Relaxed surfaces of Nd3IrSi2 (Pnma)

Miller indices refer to the conventional cell with roughly a = 11.9 Å, b = 4.3 Å, c = 11.7 Å. A slab's termination, or an adsorbate's site, needn't be the most stable one. Unless it was free, the lattice is the bulk crystal's, which may come from another functional.

A (101) slab (8 Ir, 24 Nd and 16 Si atoms), relaxed in r2SCAN:
48
Lattice="4.2924 0 0 0 16.6381 0 0 0 31.9319" pbc="T T F"
Nd 1.073 4.891 7.887
Nd 3.219 1.209 8.388
Nd 1.073 8.657 9.233
Si 3.219 6.461 9.387
Ir 3.219 3.912 9.556
Si 3.219 15.155 9.684
Si 1.073 2.619 9.923
Nd 1.073 12.85 10.199
Si 3.219 10.563 10.482
Nd 1.073 5.347 11.326
Nd 1.073 16.402 11.339
Ir 1.073 10.013 11.668
Ir 3.219 14.393 11.954
Nd 3.219 2.475 12.291
Nd 3.219 8.152 12.51
Si 1.073 13.886 13.156
Nd 3.219 11.641 13.252
Si 3.219 5.161 13.613
Ir 1.073 3.901 14.05
Si 1.073 9.544 14.209
Si 1.073 1.374 14.307
Nd 3.219 15.742 14.512
Nd 1.073 6.437 15.476
Nd 3.219 3.028 15.849
Nd 1.073 12.804 16.083
Nd 3.219 9.396 16.455
Nd 1.073 0.091 17.42
Si 3.219 14.459 17.625
Si 3.219 6.288 17.723
Ir 3.219 11.931 17.882
Si 1.073 10.672 18.319
Nd 1.073 4.192 18.68
Si 3.219 1.946 18.776
Nd 1.073 7.68 19.422
Nd 1.073 13.358 19.641
Ir 1.073 1.44 19.978
Ir 3.219 5.819 20.264
Nd 3.219 10.485 20.606
Nd 3.219 16.068 20.593
Si 1.073 5.269 21.449
Nd 3.219 2.982 21.733
Si 3.219 13.213 22.009
Si 1.073 0.677 22.248
Ir 1.073 11.92 22.376
Si 1.073 9.371 22.545
Nd 3.219 7.175 22.699
Nd 1.073 14.623 23.544
Nd 3.219 10.942 24.045

A (201) slab (8 Ir, 24 Nd and 16 Si atoms), relaxed in r2SCAN:
48
Lattice="4.2924 0 0 0 26.1153 0 0 0 27.0986" pbc="T T F"
Si 3.219 1.739 8.164
Nd 1.073 3.531 9.114
Nd 3.219 6.713 9.16
Nd 1.073 25.865 9.182
Nd 1.073 17.647 9.506
Nd 1.073 21.647 9.57
Si 3.219 9.56 9.834
Ir 1.073 8.437 10.235
Si 3.219 23.843 10.163
Si 3.219 19.627 10.43
Ir 3.219 1.931 10.537
Nd 1.073 11.31 10.948
Nd 3.219 14.424 11.049
Si 1.073 6.094 11.275
Ir 3.219 17.281 11.388
Ir 1.073 23.72 11.451
Si 1.073 1.81 11.668
Si 1.073 16.181 12.23
Nd 3.219 4.13 12.331
Nd 3.219 8.007 12.414
Nd 3.219 25.736 12.475
Nd 1.073 19.182 12.621
Nd 3.219 22.191 12.823
Si 3.219 11.955 13.078
Si 1.073 23.99 14.021
Nd 1.073 13.754 14.275
Nd 3.219 16.764 14.478
Nd 1.073 10.209 14.624
Nd 1.073 1.823 14.685
Nd 1.073 5.7 14.767
Si 3.219 19.765 14.869
Si 3.219 8.02 15.431
Ir 3.219 12.226 15.647
Ir 1.073 18.664 15.711
Si 3.219 3.736 15.824
Nd 1.073 21.522 16.049
Nd 3.219 24.636 16.15
Ir 1.073 7.899 16.561
Si 1.073 16.318 16.669
Ir 3.219 1.393 16.863
Si 1.073 12.102 16.935
Si 1.073 0.27 17.264
Nd 3.219 14.298 17.528
Nd 3.219 18.298 17.593
Nd 1.073 3.117 17.938
Nd 3.219 10.08 17.917
Nd 3.219 6.299 17.985
Si 1.073 8.091 18.934

A (100) slab (4 Ir, 12 Nd and 8 Si atoms), relaxed in r2SCAN:
24
Lattice="4.2924 0 0 0 11.6216 0 0 0 26.7472" pbc="T T F"
Si 3.219 2.585 8.016
Nd 1.073 4.634 8.174
Nd 3.219 11.323 8.634
Ir 1.073 1.747 8.884
Si 3.219 5.979 9.878
Nd 1.073 8.209 9.992
Si 1.073 0.035 10.79
Nd 3.219 2.242 10.998
Ir 3.219 7.487 11.867
Nd 1.073 5.143 11.973
Nd 3.219 10.308 12.539
Si 1.073 8.032 13.018
Si 3.219 3.589 13.729
Nd 1.073 1.313 14.208
Nd 3.219 6.479 14.774
Ir 1.073 4.134 14.88
Nd 1.073 9.38 15.749
Si 3.219 11.587 15.957
Nd 3.219 3.413 16.756
Si 1.073 5.643 16.869
Ir 3.219 9.875 17.863
Nd 1.073 0.299 18.113
Nd 3.219 6.988 18.573
Si 1.073 9.036 18.731

A (102) slab (8 Ir, 24 Nd and 16 Si atoms), relaxed in r2SCAN with the first 24 atoms held:
48
Lattice="4.2924 0 0 0 26.4976 0 0 0 28.7182" pbc="T T F"
Si 3.219 6.396 12.164
Nd 3.219 14.257 12.292
Nd 3.219 20.919 12.37
Si 3.219 10.897 12.464
Nd 1.073 8.613 12.735
Nd 1.073 17.613 12.982
Si 1.073 23.072 12.988
Ir 1.073 5.549 13.174
Si 3.219 0.386 13.423
Nd 3.219 3.551 13.379
Ir 1.073 25.566 13.469
Ir 3.219 16.223 14.431
Nd 1.073 11.74 14.521
Si 1.073 14.905 14.477
Ir 3.219 9.742 14.726
Si 3.219 18.717 14.912
Nd 3.219 24.176 14.918
Nd 3.219 6.679 15.165
Si 1.073 4.394 15.437
Nd 1.073 20.87 15.53
Nd 1.073 1.035 15.608
Si 1.073 8.895 15.736
Nd 1.073 17.097 16.547
Nd 3.219 13.991 16.576
Nd 1.073 1.962 7.891
Ir 3.219 0.484 9.143
Si 1.073 25.886 9.239
Si 3.219 2.875 9.842
Nd 1.073 5.032 10.397
Nd 3.219 24.692 11.22
Nd 1.073 1.346 11.444
Nd 3.219 3.485 17.303
Si 3.219 22.278 17.334
Nd 3.219 10.22 17.521
Si 3.219 0.237 17.7
Nd 1.073 24.466 17.829
Si 1.073 12.371 18.085
Nd 3.219 19.387 18.373
Ir 1.073 21.509 18.375
Ir 1.073 14.856 18.684
Si 3.219 16.204 18.744
Nd 1.073 1.117 19.722
Nd 3.219 13.421 19.985
Ir 3.219 25.642 19.962
Si 1.073 20.122 20.321
Nd 3.219 22.516 20.447
Nd 1.073 17.1 20.628
Si 1.073 24.846 20.747
